Relaxed structures from a DFT study of an N dangling bond (backed by two Si and one Ga) near the interface of Si3N4 on the polar faces of Al0.25Ga0.75N

They can include metastable forms and reference structures, such as a clean host or a free molecule. Learned potentials proposed many of the starting structures, and made any amorphous part.

A reaction's end (Al20Ga55H23N146Si50), relaxed in r2SCAN:
294
Lattice="11.4786 0 0 -0.4415 11.4701 0 -0.3003 -0.2072 23.7841" pbc="T T T"
H 7.261 10.321 0.015
N 10.196 1.204 0.471
N 0.042 6.634 0.537
N 9.174 4.412 0.678
N 6.989 1.983 0.777
N 3.83 2.718 0.834
N 0.749 3.525 0.836
N 6.09 5.03 0.767
N 2.124 8.9 0.832
N 10.56 9.683 0.812
N 4.302 11.082 0.776
N 1.634 0.419 0.938
N 3.1 5.807 0.939
N 8.302 7.373 0.913
N 5.242 8.044 0.904
N 7.465 10.425 0.999
Ga 8.74 2.501 1.238
Al 0.403 1.681 1.349
Ga 10.138 7.86 1.325
Al 9.247 10.97 1.304
Ga 6.535 0.281 1.42
Ga 3.357 0.896 1.433
Ga 5.687 3.191 1.394
Ga 10.951 4.875 1.397
Ga 7.835 5.575 1.442
Al 4.761 6.271 1.445
Ga 1.79 7.051 1.369
Al 0.838 10.189 1.404
Ga 2.578 4.1 1.453
Ga 6.985 8.634 1.536
Ga 3.899 9.332 1.489
N 8.787 2.515 3.246
N 9.225 10.937 3.223
N 0.355 1.755 3.264
N 10.962 4.846 3.308
N 10.1 7.842 3.285
N 0.858 10.075 3.315
N 6.525 0.206 3.366
N 3.488 0.954 3.378
N 5.66 3.321 3.351
N 2.573 4.057 3.4
N 7.823 5.548 3.364
N 4.822 6.329 3.366
N 1.733 7.112 3.366
N 6.945 8.613 3.444
N 3.894 9.319 3.414
Ga 1.681 0.444 3.912
Ga 10.094 1.241 3.933
Ga 6.995 2.013 3.926
Ga 9.199 4.286 3.946
Al 3.039 5.829 3.921
Ga 10.544 9.649 3.922
Ga 3.9 2.753 3.982
Ga 0.802 3.518 3.961
Al 6.085 5.056 3.968
Ga -0.035 6.609 3.986
Ga 8.33 7.343 3.971
Al 5.213 8.078 4.008
Al 2.134 8.855 3.99
Ga 7.453 10.434 3.963
Ga 4.341 11.142 4.027
N 2.995 5.842 5.845
N 1.69 0.456 5.883
N 10.092 1.224 5.885
N 6.984 1.955 5.896
N 3.893 2.747 5.924
N 0.771 3.542 5.915
N 9.248 4.298 5.896
N 6.103 5.041 5.852
N -0.035 6.556 5.937
N 8.332 7.358 5.907
N 5.188 8.128 5.887
N 2.16 8.849 5.892
N 10.532 9.649 5.874
N 7.419 10.453 5.915
N 4.366 11.125 5.978
Al 6.544 0.21 6.526
Ga 0.38 1.732 6.548
Ga 8.758 2.496 6.506
Ga 5.668 3.257 6.526
Ga 2.567 4.048 6.518
Al 10.978 4.799 6.517
Ga 7.869 5.556 6.492
Ga 4.771 6.318 6.512
Al 1.717 7.092 6.489
Ga 10.109 7.872 6.528
Ga 6.973 8.642 6.5
Al 3.889 9.362 6.519
Ga 0.828 10.141 6.543
Ga 9.207 10.914 6.537
Ga 3.45 0.959 6.554
N 6.532 0.211 8.43
N 8.753 2.497 8.447
N 10.984 4.786 8.413
N 7.821 5.551 8.427
N 1.721 7.089 8.379
N 6.94 8.623 8.444
N 3.917 9.323 8.409
N 3.419 0.993 8.515
N 0.412 1.689 8.514
N 5.631 3.28 8.484
N 2.61 4 8.479
N 4.826 6.312 8.469
N 10.1 7.908 8.469
N 0.842 10.185 8.515
N 9.207 10.911 8.489
Ga 9.19 4.307 9.021
Al 6.102 5.028 9.046
Ga -0.046 6.598 9.025
Ga 8.309 7.357 9.012
Al 5.218 8.086 9.026
Ga 10.083 1.232 9.106
Ga 6.978 1.992 9.087
Al 3.9 2.746 9.087
Ga 0.835 3.506 9.119
Ga 3.022 5.811 9.086
Ga 2.148 8.851 9.11
Ga 7.424 10.405 9.081
Ga 4.306 11.128 9.062
Al 1.714 0.448 9.158
Ga 10.555 9.69 9.185
N 9.167 4.306 10.944
N 6.121 4.995 10.942
N -0.038 6.64 10.948
N 8.331 7.379 10.922
N 5.206 8.084 10.914
N 3.92 2.737 10.985
N 2.977 5.836 11.029
N 7.426 10.409 11.043
N 4.261 11.039 11.004
N 1.685 0.447 11.081
N 10.06 1.293 11.053
N 7.037 1.971 11.059
N 0.809 3.47 11.1
N 2.17 8.797 11.078
N 10.554 9.755 11.204
Ga 10.929 4.854 11.515
Ga 6.46 0.162 11.592
Al 0.349 1.698 11.64
Al 8.776 2.574 11.582
Ga 5.675 3.22 11.627
Ga 7.845 5.622 11.584
Ga 4.782 6.27 11.558
Ga 10.084 7.904 11.598
Ga 6.973 8.599 11.561
Al 3.919 9.26 11.601
Ga 3.473 0.952 11.709
Ga 2.639 4.021 11.748
Al 1.654 7.062 11.678
Ga 9.126 11.023 11.754
Ga 0.94 10.119 11.863
H 1.147 5.14 12.522
H 1.61 5.379 13.058
H 0.231 1.511 13.222
H 3.706 1.123 13.283
N 6.097 0.016 13.427
N 8.913 2.959 13.392
N 10.707 5.235 13.463
N 8.021 5.786 13.507
N 5.002 6.121 13.461
N 9.954 7.849 13.495
N 6.96 8.309 13.454
N 1.35 7.244 13.571
N 4.048 8.709 13.557
N 5.611 3.137 13.729
N 3.032 4.222 13.662
N 9.022 0.004 13.803
N 1.591 9.892 13.812
H 6.594 3.36 13.923
H -0.106 4.563 13.879
H 4.267 9.648 13.934
Si 9.095 4.585 13.95
Si 8.365 7.431 14.008
Si 5.474 7.634 14.046
Si -0.257 6.881 14.125
Si 4.608 4.651 14.224
H 0.446 2.681 14.27
Si 2.375 8.398 14.329
H 9.326 10.982 14.351
Si 5.616 1.347 14.461
Si 6.96 11.181 14.489
Si 8.837 1.728 14.568
N 0.558 3.429 14.969
Si 2.199 3.89 15.115
Si 0.895 10.64 15.108
N 7.267 1.38 15.162
N 1.521 0.839 15.391
N 10.669 10.667 15.532
N 9.184 4.326 15.617
N 3.383 2.738 15.729
N 8.452 7.859 15.719
N 4.662 0.467 15.779
N 10.106 1.858 15.757
N 5.676 7.666 15.758
N 6.589 10.181 15.797
N -0.392 6.807 15.873
Si 10.622 3.48 16.009
N 4.737 4.835 15.959
N 2.8 8.072 16.013
Si -0.103 0.825 16.145
Si 3.027 1.181 16.159
H 9.036 5.12 16.227
N 1.966 5.264 16.23
Si 7.027 8.592 16.303
N 1.284 10.047 16.75
Si 9.795 7.593 16.755
Si 4.363 7.943 16.755
Si 5.271 10.871 16.787
H 6.435 2.071 16.939
Si 4.552 3.348 16.854
Si 0.511 5.764 16.994
Si 3.455 5.398 17.051
Si -0.369 10.209 17.149
N 4.244 9.587 17.399
N 11.084 4.22 17.456
Si 2.505 9.185 17.456
N 5.707 2.369 17.595
H 6.808 6.052 17.697
N 2.599 1.352 17.805
N 10.297 8.926 17.793
N -0.151 0.324 17.865
N 9.396 6.439 17.945
N 6.858 0.125 18.04
N 4.052 6.709 17.952
N 7.081 8.769 18.015
N 3.495 4.013 18.059
H 2.033 0.621 18.209
N 0.61 6.754 18.437
H 8.751 2.146 18.491
Si 7.926 5.996 18.653
Si 7.373 10.361 18.742
Si 2.671 2.74 18.798
Si 10.065 3.893 18.898
Si 5.925 1.28 19.02
N 9.644 2.213 18.975
N 8.355 4.432 19.196
Si 10.57 6.517 19.221
N 2.103 8.858 19.191
Si 10.358 0.691 19.28
N 8.977 10.676 19.367
Si 10.111 9.303 19.499
Si 6.499 8.127 19.579
Si 4.272 6.282 19.676
N 4.98 -0.055 19.817
N 1.292 3.032 19.822
Si 1.606 7.274 19.793
N 10.931 4.983 19.927
N 3.805 2.314 19.992
N 5.425 4.909 20.02
N 2.563 5.865 20.13
N 7.499 6.866 20.107
N 4.891 7.927 20.129
N 6.4 2.482 20.24
N 9.903 7.775 20.17
N 6.638 9.757 20.179
Si 7.112 4.05 20.296
N 2.141 0.324 20.37
Si 1.716 10.07 20.44
Si 1.124 4.659 20.468
N -0.029 9.894 20.458
Si 4.895 3.378 20.617
Si 3.773 0.75 20.655
Si 4.781 9.742 20.661
Si 1.125 1.602 20.91
N 10.984 0.943 20.998
H -0.39 10.708 20.973
Si 8.698 7.379 21.323
N 0.706 7.374 21.415
H 0.164 8.238 21.374
N 3.137 9.882 21.533
Si 7.262 10.099 21.776
N 8.365 0.289 22.014
N 7.348 4.329 22.036
N 0.773 4.834 22.182
N 9.549 6.035 22.215
N 8.212 8.753 22.177
N 4.071 0.947 22.334
N 4.508 3.655 22.273
N 5.531 10.152 22.266
H 7.561 0.833 22.35
Si 9.805 1.262 22.373
N 1.666 2.302 22.395
N 10.107 3.042 22.377
H 5.474 6.149 22.396
Si -0.161 6.247 22.5
Si 8.958 4.411 22.688
Si 5.765 4.758 22.798
Si 4.049 10.832 22.812
Si 3.422 2.419 22.898
Si 0.369 3.355 22.896
H 1.9 8.672 23.595
H 10.205 9.451 23.572
H 7.944 7.323 23.686
H 4.97 7.895 23.667

A reaction's end (Al20Ga55H23N146Si50), relaxed in HSE06:
294
Lattice="11.4786 0 0 -0.4415 11.4701 0 -0.3003 -0.2072 23.7841" pbc="T T T"
H 7.286 10.317 0.018
N 10.198 1.204 0.471
N 0.04 6.634 0.531
N 9.174 4.412 0.676
N 6.991 1.982 0.798
N 3.831 2.717 0.831
N 0.751 3.525 0.834
N 6.09 5.029 0.764
N 2.123 8.902 0.842
N 10.562 9.683 0.824
N 4.305 11.078 0.77
N 8.305 7.375 0.916
N 5.243 8.043 0.913
N 1.636 0.417 0.954
N 3.1 5.808 0.959
N 7.47 10.422 1.004
Ga 8.743 2.501 1.24
Ga 10.14 7.86 1.331
Al 9.25 10.971 1.315
Ga 6.538 0.276 1.421
Ga 3.362 0.895 1.432
Al 0.405 1.681 1.353
Ga 5.687 3.193 1.394
Ga 10.952 4.875 1.392
Ga 7.834 5.576 1.44
Ga 1.788 7.052 1.372
Al 0.838 10.191 1.42
Ga 2.579 4.097 1.456
Al 4.763 6.27 1.452
Ga 6.987 8.632 1.542
Ga 3.9 9.33 1.493
N 8.791 2.516 3.248
N 9.226 10.936 3.231
N 0.356 1.756 3.268
N 10.962 4.847 3.305
N 10.101 7.84 3.291
N 0.859 10.075 3.326
N 6.526 0.204 3.368
N 3.493 0.954 3.379
N 5.66 3.321 3.353
N 2.574 4.054 3.402
N 7.825 5.547 3.363
N 4.825 6.328 3.372
N 1.731 7.112 3.368
N 6.947 8.613 3.449
N 3.895 9.32 3.418
Ga 1.685 0.445 3.91
Ga 10.096 1.241 3.936
Ga 6.997 2.012 3.923
Ga 9.201 4.286 3.947
Al 3.039 5.828 3.917
Ga 10.545 9.646 3.928
Ga 3.902 2.754 3.984
Ga 0.801 3.52 3.961
Al 6.087 5.055 3.97
Ga -0.035 6.607 3.99
Ga 8.329 7.341 3.975
Al 5.214 8.078 4.011
Al 2.137 8.852 3.995
Ga 7.452 10.434 3.967
Ga 4.343 11.142 4.031
N 2.996 5.84 5.845
N 1.692 0.456 5.884
N 10.093 1.223 5.887
N 6.986 1.954 5.895
N 3.893 2.746 5.926
N 0.771 3.541 5.916
N 9.248 4.297 5.896
N 6.105 5.039 5.854
N -0.035 6.556 5.939
N 8.332 7.357 5.91
N 5.19 8.126 5.89
N 2.162 8.847 5.896
N 10.532 9.648 5.879
N 7.42 10.452 5.918
N 4.367 11.124 5.981
Al 6.545 0.209 6.527
Ga 0.381 1.731 6.548
Ga 8.759 2.494 6.506
Ga 5.667 3.255 6.526
Ga 2.567 4.048 6.517
Al 10.979 4.798 6.519
Ga 7.87 5.555 6.493
Ga 4.772 6.316 6.51
Al 1.719 7.089 6.489
Ga 10.109 7.87 6.531
Ga 6.973 8.641 6.502
Al 3.892 9.36 6.52
Ga 0.829 10.142 6.543
Ga 9.208 10.913 6.54
Ga 3.451 0.958 6.555
N 6.533 0.21 8.432
N 8.753 2.495 8.447
N 10.983 4.784 8.415
N 7.821 5.55 8.428
N 1.721 7.087 8.38
N 6.941 8.622 8.446
N 3.918 9.321 8.411
N 3.421 0.991 8.516
N 0.411 1.689 8.514
N 5.632 3.278 8.483
N 2.61 4 8.477
N 4.826 6.31 8.467
N 10.099 7.906 8.472
N 0.842 10.183 8.514
N 9.207 10.909 8.492
Ga 9.189 4.303 9.019
Al 6.102 5.027 9.047
Ga -0.046 6.597 9.023
Ga 8.307 7.355 9.014
Al 5.219 8.083 9.026
Ga 10.084 1.231 9.104
Ga 6.978 1.991 9.087
Al 3.899 2.746 9.087
Ga 0.837 3.504 9.117
Ga 3.023 5.809 9.086
Ga 2.149 8.849 9.107
Ga 7.423 10.404 9.082
Ga 4.308 11.125 9.061
Al 1.714 0.446 9.156
Ga 10.556 9.689 9.186
N 9.167 4.304 10.944
N 6.12 4.992 10.942
N -0.039 6.636 10.948
N 8.33 7.377 10.924
N 5.207 8.079 10.915
N 10.059 1.291 11.05
N 3.918 2.737 10.985
N 2.978 5.835 11.028
N 7.426 10.407 11.046
N 4.263 11.034 11.003
N 1.685 0.444 11.078
N 7.035 1.969 11.057
N 0.81 3.474 11.097
N 2.168 8.795 11.075
N 10.553 9.752 11.206
Ga 10.928 4.851 11.511
Ga 6.46 0.16 11.595
Al 0.35 1.699 11.632
Al 8.776 2.572 11.58
Ga 5.674 3.218 11.625
Ga 7.845 5.619 11.583
Ga 4.782 6.267 11.559
Ga 10.084 7.901 11.6
Ga 6.974 8.595 11.563
Al 3.917 9.254 11.596
Ga 3.473 0.949 11.701
Ga 2.636 4.021 11.747
Al 1.652 7.059 11.678
Ga 9.126 11.024 11.751
Ga 0.94 10.117 11.86
H 1.148 5.155 12.521
H 1.62 5.382 13.058
H 0.239 1.51 13.214
H 3.7 1.12 13.28
N 6.1 0.028 13.431
N 8.914 2.957 13.388
N 10.715 5.228 13.46
N 8.027 5.779 13.504
N 5.006 6.11 13.462
N 9.951 7.838 13.495
N 6.958 8.297 13.455
N 1.346 7.246 13.572
N 4.046 8.7 13.555
N 5.605 3.132 13.735
N 3.025 4.226 13.664
N 9.021 0.01 13.808
N 1.59 9.89 13.811
H 6.585 3.359 13.928
H -0.102 4.558 13.879
Si 9.103 4.581 13.943
H 4.268 9.636 13.929
Si 8.363 7.42 14.008
Si 5.472 7.624 14.044
Si -0.259 6.875 14.122
Si 4.6 4.644 14.228
H 0.455 2.678 14.284
Si 2.373 8.399 14.327
H 9.323 10.992 14.357
Si 5.621 1.354 14.467
Si 6.96 11.192 14.494
Si 8.841 1.731 14.57
N 0.563 3.427 14.978
Si 2.2 3.897 15.122
Si 0.9 10.64 15.11
N 7.27 1.385 15.166
N 1.525 0.838 15.394
N 10.676 10.672 15.53
N 9.189 4.321 15.608
N 3.383 2.744 15.729
N 8.449 7.855 15.719
N 4.665 0.479 15.779
N 10.113 1.859 15.754
N 5.675 7.666 15.756
N 6.588 10.185 15.796
N -0.399 6.801 15.87
Si 10.625 3.481 16.008
N 4.726 4.836 15.962
N 2.8 8.074 16.012
Si -0.097 0.826 16.144
Si 3.03 1.187 16.16
H 9.037 5.11 16.221
N 1.959 5.264 16.239
Si 7.024 8.594 16.297
N 1.284 10.047 16.748
Si 9.794 7.59 16.752
Si 4.364 7.946 16.753
Si 5.272 10.876 16.785
H 6.42 2.061 16.938
Si 4.545 3.35 16.858
Si 0.499 5.763 16.996
Si 3.448 5.401 17.054
Si -0.368 10.211 17.147
Si 2.505 9.184 17.449
N 4.241 9.591 17.389
N 11.076 4.226 17.456
N 5.696 2.364 17.593
H 6.807 6.06 17.703
N 2.596 1.361 17.803
N 10.296 8.926 17.786
N -0.15 0.324 17.862
N 9.398 6.438 17.946
N 6.846 0.128 18.04
N 4.049 6.714 17.951
N 7.077 8.774 18.011
N 3.497 4.017 18.066
H 2.029 0.631 18.204
N 0.605 6.756 18.433
H 8.748 2.155 18.519
Si 7.929 6.001 18.655
Si 7.367 10.366 18.735
Si 2.676 2.741 18.803
Si 10.066 3.902 18.897
Si 5.91 1.286 19.02
N 9.653 2.221 18.973
N 8.357 4.438 19.2
Si 10.571 6.523 19.224
N 2.105 8.857 19.184
Si 10.361 0.695 19.277
N 8.975 10.681 19.356
Si 10.108 9.307 19.487
Si 6.499 8.131 19.573
Si 4.27 6.286 19.671
N 4.982 -0.055 19.817
N 1.3 3.039 19.826
Si 1.602 7.275 19.783
N 10.935 4.988 19.926
N 3.814 2.306 19.988
N 5.423 4.914 20.03
N 2.561 5.87 20.126
N 7.497 6.869 20.105
N 4.892 7.932 20.122
N 6.399 2.493 20.233
N 9.897 7.783 20.167
N 6.638 9.759 20.174
Si 7.107 4.063 20.296
N 2.139 0.327 20.363
N -0.027 9.899 20.439
Si 1.717 10.072 20.426
Si 1.126 4.667 20.467
Si 4.897 3.376 20.617
Si 3.771 0.741 20.657
Si 4.783 9.748 20.654
Si 1.128 1.608 20.906
N 10.988 0.944 20.998
H -0.386 10.711 20.954
Si 8.694 7.382 21.319
H 0.148 8.227 21.346
N 0.695 7.369 21.396
N 3.14 9.895 21.519
Si 7.263 10.097 21.77
N 8.373 0.282 22.019
N 7.347 4.332 22.035
N 0.772 4.834 22.18
N 9.545 6.035 22.21
N 8.203 8.749 22.176
H 7.568 0.832 22.334
N 4.067 0.946 22.335
N 4.509 3.65 22.272
N 5.531 10.154 22.256
Si 9.811 1.26 22.377
N 1.667 2.303 22.395
N 10.108 3.039 22.382
H 5.462 6.145 22.396
Si -0.168 6.244 22.491
Si 8.958 4.411 22.687
Si 5.763 4.755 22.794
Si 4.051 10.833 22.805
Si 3.421 2.418 22.895
Si 0.367 3.354 22.894
H 1.892 8.682 23.606
H 10.213 9.457 23.586
H 7.952 7.33 23.691
H 4.973 7.886 23.678

A reaction's end (Al20Ga55H23N146Si50), relaxed in HSE06:
294
Lattice="11.4786 0 0 -0.4415 11.4701 0 -0.3003 -0.2072 23.7841" pbc="T T T"
H 7.304 10.307 0.017
N 10.198 1.206 0.47
N 0.039 6.636 0.534
N 9.174 4.414 0.677
N 6.993 1.983 0.794
N 3.831 2.719 0.83
N 0.75 3.527 0.835
N 6.09 5.03 0.764
N 2.125 8.902 0.84
N 10.564 9.684 0.824
N 4.305 11.08 0.767
N 8.306 7.375 0.919
N 5.246 8.044 0.912
N 1.637 0.419 0.952
N 3.102 5.81 0.957
N 7.473 10.422 1.004
Ga 8.744 2.502 1.242
Ga 10.141 7.861 1.334
Al 9.254 10.972 1.316
Ga 6.541 0.276 1.416
Ga 3.364 0.897 1.432
Al 0.407 1.682 1.352
Ga 5.689 3.193 1.393
Ga 10.952 4.877 1.393
Ga 7.834 5.577 1.443
Ga 1.789 7.054 1.371
Al 0.841 10.192 1.418
Ga 2.579 4.1 1.455
Al 4.764 6.271 1.453
Ga 6.989 8.633 1.544
Ga 3.903 9.331 1.49
N 8.795 2.517 3.248
N 9.231 10.938 3.231
N 0.36 1.758 3.267
N 10.966 4.848 3.305
N 10.105 7.841 3.292
N 0.865 10.075 3.325
N 6.532 0.205 3.363
N 3.498 0.955 3.377
N 5.666 3.323 3.351
N 2.577 4.056 3.4
N 7.829 5.548 3.365
N 4.829 6.329 3.372
N 1.735 7.112 3.367
N 3.901 9.32 3.414
N 6.952 8.613 3.45
Ga 1.69 0.447 3.909
Ga 10.101 1.243 3.936
Ga 7.001 2.013 3.922
Ga 9.206 4.288 3.949
Al 3.044 5.83 3.917
Ga 10.55 9.647 3.927
Ga 3.907 2.757 3.98
Ga 0.806 3.522 3.96
Al 6.092 5.056 3.972
Ga -0.03 6.607 3.992
Ga 8.334 7.342 3.978
Al 5.22 8.078 4.012
Al 2.143 8.852 3.992
Ga 7.457 10.435 3.965
Ga 4.35 11.142 4.026
N 3.005 5.841 5.844
N 1.701 0.457 5.88
N 10.1 1.225 5.886
N 6.993 1.955 5.894
N 3.902 2.751 5.918
N 0.78 3.542 5.913
N 9.258 4.299 5.899
N 6.114 5.042 5.857
N -0.026 6.554 5.942
N 8.34 7.358 5.914
N 5.199 8.126 5.891
N 2.171 8.846 5.891
N 10.539 9.647 5.876
N 7.429 10.452 5.915
N 4.377 11.124 5.975
Al 6.555 0.209 6.525
Ga 3.465 0.963 6.543
Ga 0.389 1.734 6.543
Ga 8.766 2.497 6.506
Ga 5.674 3.257 6.525
Ga 2.575 4.049 6.514
Al 10.99 4.796 6.525
Ga 7.88 5.555 6.498
Ga 4.779 6.318 6.513
Al 1.728 7.09 6.489
Ga 10.119 7.87 6.533
Ga 6.981 8.643 6.505
Al 3.9 9.361 6.518
Ga 0.837 10.139 6.533
Ga 9.216 10.913 6.538
N 6.548 0.209 8.428
N 8.759 2.501 8.447
N 11.002 4.777 8.423
N 7.837 5.549 8.435
N 1.732 7.089 8.38
N 6.952 8.624 8.45
N 3.927 9.323 8.408
N 3.445 0.999 8.498
N 0.422 1.688 8.509
N 5.64 3.284 8.482
N 2.62 4.003 8.472
N 4.833 6.311 8.473
N 10.113 7.902 8.474
N 0.853 10.178 8.498
N 9.218 10.911 8.489
Ga 9.208 4.304 9.031
Al 6.114 5.03 9.048
Ga -0.031 6.593 9.026
Ga 8.32 7.356 9.016
Al 5.228 8.086 9.027
Al 1.74 0.443 9.118
Ga 10.089 1.235 9.096
Ga 6.982 1.993 9.079
Al 3.908 2.755 9.088
Ga 0.86 3.493 9.129
Ga 3.026 5.808 9.088
Ga 2.157 8.853 9.11
Ga 7.438 10.406 9.089
Ga 4.322 11.127 9.052
Ga 10.569 9.689 9.182
N 6.135 4.998 10.944
N 8.346 7.378 10.925
N 5.215 8.081 10.915
N 1.742 0.428 11.009
N 10.046 1.303 11.038
N 7.026 1.974 11.049
N 3.914 2.762 10.988
N 9.203 4.305 10.961
N 2.967 5.833 11.037
N -0.013 6.622 10.953
N 4.283 11.036 10.992
N 0.844 3.438 11.12
N 2.174 8.804 11.078
N 7.446 10.41 11.056
N 10.563 9.746 11.193
Ga 10.99 4.837 11.521
Ga 6.473 0.159 11.591
Al 0.355 1.569 11.63
Al 8.755 2.576 11.565
Ga 5.669 3.227 11.621
Ga 7.867 5.62 11.581
Ga 4.786 6.268 11.554
Ga 10.105 7.894 11.598
Ga 6.987 8.596 11.563
Al 3.923 9.259 11.593
Ga 3.493 0.957 11.67
Al 1.671 7.07 11.677
Ga 2.611 4.043 11.772
Ga 9.158 11.031 11.769
Ga 0.933 10.142 11.87
H 0.203 0.644 13.012
H -0.056 2.876 12.997
H 10.728 2.606 13.069
H 3.685 1.118 13.262
N 6.08 0.035 13.424
N 8.841 2.952 13.396
N 10.789 5.185 13.464
N 8.068 5.779 13.5
N 5.011 6.104 13.454
N 9.984 7.812 13.493
N 6.97 8.285 13.454
N 1.382 7.157 13.552
N 4.048 8.688 13.553
N 5.559 3.138 13.728
N 2.944 4.284 13.662
N 8.987 0.021 13.823
N 1.566 9.837 13.814
H 6.534 3.379 13.935
H -0.026 4.535 13.907
Si 9.127 4.572 13.938
H 4.253 9.622 13.94
Si 8.387 7.421 14.007
Si 5.479 7.617 14.041
Si -0.225 6.841 14.116
Si 4.55 4.655 14.212
Si 2.372 8.354 14.315
H 9.293 11.005 14.366
Si 5.58 1.355 14.457
Si 6.928 11.194 14.495
Si 8.788 1.732 14.59
H 0.589 2.523 14.562
N 0.587 3.388 15.086
Si 2.196 3.939 15.148
Si 0.871 10.624 15.09
N 7.222 1.386 15.18
N 1.497 0.828 15.377
N 10.654 10.653 15.542
N 9.202 4.326 15.606
N 10.094 1.857 15.745
N 3.369 2.748 15.712
N 8.454 7.865 15.716
N 4.635 0.475 15.772
N 5.675 7.659 15.754
N 6.567 10.182 15.793
N 4.691 4.841 15.947
N -0.397 6.795 15.87
Si 10.611 3.472 16.049
N 2.798 8.065 16.009
Si -0.127 0.806 16.146
Si 3.003 1.19 16.148
H 9.042 5.122 16.208
N 1.948 5.287 16.265
Si 7.021 8.594 16.292
Si 4.362 7.944 16.75
N 1.28 10.052 16.739
Si 4.527 3.351 16.846
Si 9.796 7.593 16.752
Si 5.253 10.877 16.781
H 6.398 2.054 16.924
Si 0.485 5.769 17.016
Si 3.442 5.41 17.066
Si -0.367 10.205 17.155
Si 2.498 9.182 17.439
N 4.232 9.588 17.385
N 11.053 4.237 17.485
N 5.68 2.366 17.583
H 6.802 6.059 17.701
N 2.571 1.374 17.791
N 10.297 8.923 17.794
N -0.162 0.324 17.863
N 9.391 6.446 17.949
N 6.833 0.131 18.034
N 4.055 6.718 17.957
N 7.071 8.777 18.008
N 3.49 4.018 18.063
H 2.012 0.641 18.198
N 0.593 6.762 18.447
H 8.716 2.166 18.576
Si 7.922 6.007 18.656
Si 7.356 10.371 18.73
Si 2.664 2.746 18.8
Si 10.053 3.908 18.92
Si 5.896 1.292 19.012
N 9.644 2.225 18.98
N 8.348 4.444 19.207
Si 10.559 6.529 19.234
N 2.098 8.862 19.179
Si 10.352 0.697 19.282
N 8.965 10.684 19.356
Si 10.099 9.31 19.491
Si 6.492 8.137 19.572
Si 4.266 6.295 19.677
N 4.972 -0.051 19.811
N 1.292 3.047 19.828
Si 1.595 7.282 19.789
N 10.924 4.997 19.944
N 3.806 2.307 19.981
N 5.415 4.92 20.032
N 2.555 5.878 20.127
N 7.488 6.874 20.105
N 4.886 7.94 20.126
N 6.389 2.498 20.225
N 9.886 7.789 20.176
N 6.631 9.766 20.17
Si 7.096 4.069 20.299
N 2.13 0.333 20.358
N -0.034 9.903 20.439
Si 1.71 10.077 20.421
Si 1.119 4.675 20.472
Si 4.887 3.38 20.613
Si 3.763 0.744 20.654
Si 4.776 9.754 20.651
Si 1.121 1.613 20.907
N 10.982 0.945 20.999
H -0.391 10.714 20.957
Si 8.682 7.386 21.324
N 0.689 7.375 21.402
H 0.142 8.234 21.353
N 3.132 9.902 21.515
Si 7.254 10.104 21.767
N 8.368 0.288 22.019
N 7.342 4.333 22.036
N 0.769 4.839 22.186
N 9.537 6.041 22.216
N 8.189 8.755 22.178
H 7.564 0.835 22.343
N 4.06 0.949 22.331
N 4.502 3.652 22.269
N 5.524 10.161 22.252
Si 9.806 1.263 22.379
N 1.662 2.307 22.394
N 10.104 3.043 22.382
H 5.457 6.146 22.397
Si -0.174 6.248 22.495
Si 8.953 4.414 22.69
Si 5.758 4.757 22.795
Si 4.045 10.837 22.803
Si 3.416 2.42 22.895
Si 0.364 3.358 22.896
H 1.893 8.682 23.605
H 10.216 9.458 23.586
H 7.952 7.329 23.694
H 4.978 7.886 23.677
